Relaxed crystal structures

LiHg3 (P63/mmc), relaxed in r2SCAN:
{"group": "P6_3/mmc", "cell": {"a": 6.483, "c": 4.727}, "sites": [["Li", "2c", "1/3", "2/3", 0.25], ["Hg", "6h", 0.8283, 0.6566, 0.25]]}

Mg3Zn (P63/mmc), relaxed in r2SCAN:
{"group": "P6_3/mmc", "cell": {"a": 6.083, "c": 4.871}, "sites": [["Mg", "6h", 0.8294, 0.6588, 0.25], ["Zn", "2c", "1/3", "2/3", 0.25]]}

Mg3Cd (P63/mmc), relaxed in r2SCAN:
{"group": "P6_3/mmc", "cell": {"a": 6.246, "c": 5.037}, "sites": [["Mg", "6h", 0.8319, 0.6638, 0.25], ["Cd", "2c", "1/3", "2/3", 0.25]]}
